Relaxed structures: Fm-3m TaC(100) on P42/mnm IrO2(110)

2 cells of TaC(100) on 1 of IrO2(110), with [011] along [001]; the film is strained by +0.3% and +0.3% in the plane and +0.2% along its normal. The learned potential PET-MAD placed the film on the substrate, for up to three pairs of terminations. DFT then relaxed up to 6 Å on each side of the interface, with the rest of the substrate held and the rest of the film rigid, and the same atoms of each slab alone.

The interface (12 C, 8 Ir, 16 O and 12 Ta atoms), relaxed in r2SCAN+rVV10:
48
Lattice="3.1588 0 0 0 6.3217 0 0 0 38.4" pbc="T T F"
O 3.158 0.018 6.656
Ir 1.58 0.017 7.803
O 1.579 1.975 7.769
O 1.58 4.38 7.763
Ir 0 3.179 7.889
O 3.158 0.012 9.055
O 3.158 3.142 9.806
O 1.579 1.211 11.001
Ir 1.579 3.159 11.004
O 1.58 5.105 10.992
Ir 0 6.32 10.999
O 0 3.161 12.224
O 0 0 12.967
Ir 1.579 0 14.176
O 1.577 1.946 14.173
Ir 3.156 3.161 14.176
O 1.577 4.376 14.173
O 0 0 15.36
O 0 3.16 16.125
Ir 1.58 3.159 17.326
O 1.58 1.208 17.516
O 1.58 5.11 17.516
Ir 0 6.32 17.668
O 0 3.158 18.542
Ta 0 6.318 20.418
C 1.579 1.573 20.526
Ta 3.158 3.157 20.51
C 1.579 4.742 20.526
C 0 3.157 22.737
C 0 6.318 22.688
Ta 1.579 1.545 22.758
Ta 1.579 4.769 22.758
Ta 3.157 3.157 24.938
Ta 0.001 6.318 24.947
C 1.579 1.58 24.989
C 1.579 4.734 24.989
Ta 1.579 1.576 27.197
C 0 3.157 27.197
Ta 1.579 4.737 27.197
C 0 6.318 27.197
C 1.58 1.577 29.445
Ta 0 3.156 29.367
C 1.58 4.737 29.445
Ta 0 6.317 29.367
Ta 1.583 1.58 31.501
Ta 1.583 4.741 31.501
C 0.004 3.159 31.721
C 0.004 6.32 31.721

The strained slab of Fm-3m TaC(100) alone (12 C and 12 Ta atoms), relaxed in r2SCAN+rVV10:
24
Lattice="3.1588 0 0 0 6.3217 0 0 0 25.6" pbc="T T F"
C 1.58 1.559 7.171
C 1.58 4.719 7.171
Ta 0.001 3.139 7.372
Ta 0.001 6.3 7.372
C 0.001 3.139 9.438
C 0.001 6.3 9.438
Ta 1.58 1.557 9.499
Ta 1.58 4.721 9.499
Ta 0.001 3.138 11.645
Ta 0.001 6.299 11.644
C 1.58 1.558 11.709
C 1.58 4.719 11.708
Ta 1.58 1.558 13.909
C 0.001 3.139 13.909
Ta 1.58 4.719 13.909
C 0.001 6.3 13.909
Ta 0.001 3.139 16.079
Ta 0.001 6.299 16.079
C 1.581 1.559 16.157
C 1.581 4.72 16.157
Ta 1.584 1.562 18.213
Ta 1.584 4.723 18.213
C 0.004 3.141 18.433
C 0.004 6.302 18.433
